Relaxed structures: P63/mmc Sc2O2S(0001) on Pmn21 Cu2CdGeS4(110)

6 cells of Sc2O2S(0001) on 1 of Cu2CdGeS4(110), with [1-100] along [001]; the film is strained by +2.8% and −5.0% in the plane and +1.0% along its normal. The learned potential PET-MAD placed the film on the substrate, for up to three pairs of terminations. DFT then relaxed up to 6 Å on each side of the interface, with the rest of the substrate held and the rest of the film rigid, and the same atoms of each slab alone.

The interface (10 Cd, 20 Cu, 10 Ge, 36 O, 58 S and 36 Sc atoms), relaxed in r2SCAN+rVV10:
170
Lattice="6.2783 0 0 0 10.0559 0 0 0 57.6" pbc="T T F"
S 3.681 6.527 7.141
S 0.933 9.046 7.641
Cd 6.039 6.879 7.783
Cu 3.032 8.419 8.126
S 3.924 3.092 8.3
Ge 3.186 5.097 8.799
S 0.922 4.998 8.918
Cu 5.995 3.115 8.992
S 4.125 9.801 9.455
Ge 0.086 9.658 9.606
S 0.978 1.604 9.977
Cu 3.282 1.81 10.043
S 4.011 5.828 10.786
Cu 0.019 6.036 10.76
S 0.642 8.197 11.23
Cd 3.191 8.198 11.226
Cd 0.041 2.449 12.184
S 3.792 2.433 12.168
Cu 3.161 4.595 12.538
S 0.893 4.804 12.535
Cu 0.022 8.986 13.289
S 4.032 9.016 13.495
Ge 3.202 1.016 13.806
S 0.962 0.902 13.94
S 4.102 5.558 14.379
Ge 0.063 5.443 14.513
S 0.893 7.5 14.823
Cu 3.161 7.53 15.03
S 4.032 1.656 15.784
Cu 0.022 1.865 15.781
S 0.645 4.041 16.165
Cd 3.186 4.028 16.18
Cd 0.047 8.275 17.1
S 3.785 8.262 17.115
Cu 3.161 0.382 17.5
S 0.893 0.591 17.496
Cu 0.022 4.773 18.25
S 4.032 4.803 18.457
Ge 3.202 6.859 18.767
S 0.962 6.745 18.901
S 4.102 1.344 19.341
Ge 0.063 1.23 19.475
S 0.893 3.286 19.785
Cu 3.161 3.317 19.991
S 4.032 7.498 20.746
Cu 0.022 7.707 20.742
S 0.645 9.883 21.127
Cd 3.186 9.87 21.142
S 3.785 4.049 22.077
Cd 0.047 4.061 22.062
Cu 3.161 6.225 22.461
S 0.893 6.434 22.458
Cu 0.022 0.559 23.212
S 4.032 0.59 23.418
Ge 3.202 2.646 23.729
S 0.962 2.532 23.863
S 4.102 7.187 24.302
Ge 0.063 7.073 24.436
S 0.893 9.129 24.746
Cu 3.161 9.159 24.953
S 4.032 3.285 25.707
Cu 0.022 3.494 25.704
S 0.654 5.648 26.072
Cd 3.177 5.642 26.06
S 3.783 9.945 27.01
Cd 0.053 9.95 27.012
S 0.88 2.273 27.426
Cu 3.153 2.069 27.466
Cu 0.112 6.216 28.223
S 4.099 6.432 28.293
Ge 3.235 8.471 28.616
S 1.006 8.261 28.691
S 4.074 3.027 29.331
Ge 0.058 2.979 29.401
Cu 2.889 4.914 29.351
S 0.793 4.957 29.99
Cu 6.156 9.541 30.031
S 4.088 9.027 30.58
Cd 3.12 1.268 30.795
S 0.613 1.394 30.859
O 2.81 1.495 33.039
O 5.731 3.226 33.139
O 2.666 4.861 33.103
O 5.773 6.54 33.129
O 2.602 8.182 33.189
O 5.751 9.842 33.179
Sc 0.493 1.517 33.615
Sc 0.578 4.877 33.64
Sc 3.708 6.525 33.695
Sc 0.567 8.187 33.748
Sc 3.732 3.223 33.756
Sc 3.723 9.824 33.767
S 1.593 3.165 35.445
S 4.752 1.5 35.504
S 4.745 4.868 35.514
S 1.598 6.512 35.505
S 4.74 8.188 35.527
S 1.601 9.908 35.479
Sc 0.59 1.501 37.294
Sc 3.732 3.177 37.304
Sc 0.587 4.852 37.295
Sc 3.725 6.525 37.309
Sc 0.59 8.203 37.304
Sc 3.729 9.882 37.309
O 2.635 1.505 37.825
O 5.778 3.176 37.826
O 2.631 4.843 37.827
O 5.777 6.527 37.835
O 2.632 8.208 37.829
O 5.778 9.881 37.829
O 0.643 1.5 39.466
O 3.782 3.176 39.466
O 0.643 4.852 39.466
O 3.782 6.528 39.466
O 0.643 8.204 39.466
O 3.782 9.88 39.466
Sc 2.689 1.5 39.999
Sc 5.828 3.176 39.999
Sc 2.689 4.852 39.999
Sc 5.828 6.528 39.999
Sc 2.689 8.204 39.999
Sc 5.828 9.88 39.999
S 4.807 1.499 41.807
S 1.668 3.175 41.807
S 4.807 4.851 41.807
S 1.668 6.527 41.807
S 4.807 8.203 41.807
S 1.668 9.879 41.807
Sc 2.689 1.499 43.614
Sc 5.828 3.175 43.614
Sc 2.689 4.851 43.614
Sc 5.828 6.527 43.614
Sc 2.689 8.203 43.614
Sc 5.828 9.879 43.614
O 0.642 1.499 44.148
O 3.781 3.175 44.148
O 0.642 4.851 44.148
O 3.781 6.527 44.148
O 0.642 8.203 44.148
O 3.781 9.879 44.148
O 2.635 1.498 45.782
O 5.774 3.174 45.782
O 2.635 4.85 45.782
O 5.774 6.526 45.782
O 2.635 8.202 45.782
O 5.774 9.878 45.782
Sc 0.588 1.5 46.307
Sc 3.728 3.176 46.307
Sc 0.588 4.852 46.307
Sc 3.728 6.528 46.307
Sc 0.588 8.204 46.307
Sc 3.728 9.88 46.307
S 4.749 1.498 48.111
S 1.61 3.174 48.111
S 4.749 4.85 48.111
S 1.61 6.526 48.111
S 4.749 8.202 48.111
S 1.61 9.878 48.111
Sc 0.582 1.502 49.905
Sc 3.721 3.178 49.905
Sc 0.582 4.853 49.905
Sc 3.721 6.529 49.905
Sc 0.582 8.205 49.905
Sc 3.721 9.881 49.905
O 2.655 1.5 50.496
O 5.795 3.176 50.496
O 2.655 4.852 50.496
O 5.795 6.528 50.496
O 2.655 8.204 50.496
O 5.795 9.88 50.496

The strained slab of P63/mmc Sc2O2S(0001) alone (36 O, 18 S and 36 Sc atoms), relaxed in r2SCAN+rVV10:
90
Lattice="6.2783 0 0 0 10.0559 0 0 0 30.72" pbc="T T F"
O 2.639 1.502 6.672
O 5.78 3.178 6.671
O 2.641 4.854 6.67
O 5.781 6.53 6.671
O 2.64 8.206 6.67
O 5.78 9.883 6.67
Sc 0.563 1.503 7.261
Sc 3.703 3.179 7.261
Sc 0.563 4.855 7.262
Sc 3.702 6.531 7.262
Sc 0.564 8.207 7.26
Sc 3.701 9.883 7.261
S 4.736 1.499 9.054
S 1.598 3.175 9.056
S 4.738 4.852 9.055
S 1.599 6.527 9.055
S 4.736 8.203 9.055
S 1.598 9.88 9.055
Sc 0.583 1.501 10.858
Sc 3.722 3.178 10.858
Sc 0.583 4.853 10.858
Sc 3.722 6.529 10.857
Sc 0.583 8.206 10.857
Sc 3.721 9.882 10.858
O 2.629 1.501 11.385
O 5.767 3.178 11.385
O 2.629 4.854 11.385
O 5.769 6.529 11.384
O 2.629 8.205 11.384
O 5.768 9.882 11.385
O 0.636 1.502 13.02
O 3.775 3.178 13.02
O 0.636 4.854 13.02
O 3.775 6.53 13.02
O 0.636 8.206 13.02
O 3.775 9.882 13.02
Sc 2.683 1.502 13.554
Sc 5.822 3.178 13.554
Sc 2.683 4.854 13.554
Sc 5.822 6.529 13.554
Sc 2.683 8.206 13.554
Sc 5.822 9.881 13.554
S 4.801 1.501 15.361
S 1.662 3.177 15.361
S 4.801 4.853 15.361
S 1.662 6.529 15.361
S 4.801 8.205 15.361
S 1.662 9.881 15.361
Sc 2.682 1.501 17.168
Sc 5.822 3.177 17.168
Sc 2.682 4.853 17.168
Sc 5.822 6.529 17.168
Sc 2.682 8.205 17.168
Sc 5.822 9.881 17.168
O 0.635 1.501 17.702
O 3.774 3.177 17.702
O 0.635 4.853 17.702
O 3.774 6.529 17.702
O 0.635 8.205 17.702
O 3.774 9.881 17.702
O 2.628 1.5 19.336
O 5.767 3.176 19.336
O 2.628 4.852 19.336
O 5.767 6.528 19.336
O 2.628 8.204 19.336
O 5.767 9.88 19.336
Sc 0.582 1.502 19.862
Sc 3.721 3.178 19.862
Sc 0.582 4.854 19.862
Sc 3.721 6.53 19.862
Sc 0.582 8.206 19.862
Sc 3.721 9.882 19.862
S 4.742 1.5 21.665
S 1.603 3.176 21.665
S 4.742 4.852 21.665
S 1.603 6.528 21.665
S 4.742 8.204 21.665
S 1.603 9.88 21.665
Sc 0.575 1.503 23.46
Sc 3.714 3.179 23.46
Sc 0.575 4.855 23.46
Sc 3.714 6.531 23.46
Sc 0.575 8.207 23.46
Sc 3.714 9.883 23.46
O 2.649 1.502 24.05
O 5.788 3.178 24.05
O 2.649 4.854 24.05
O 5.788 6.53 24.05
O 2.649 8.206 24.05
O 5.788 9.882 24.05
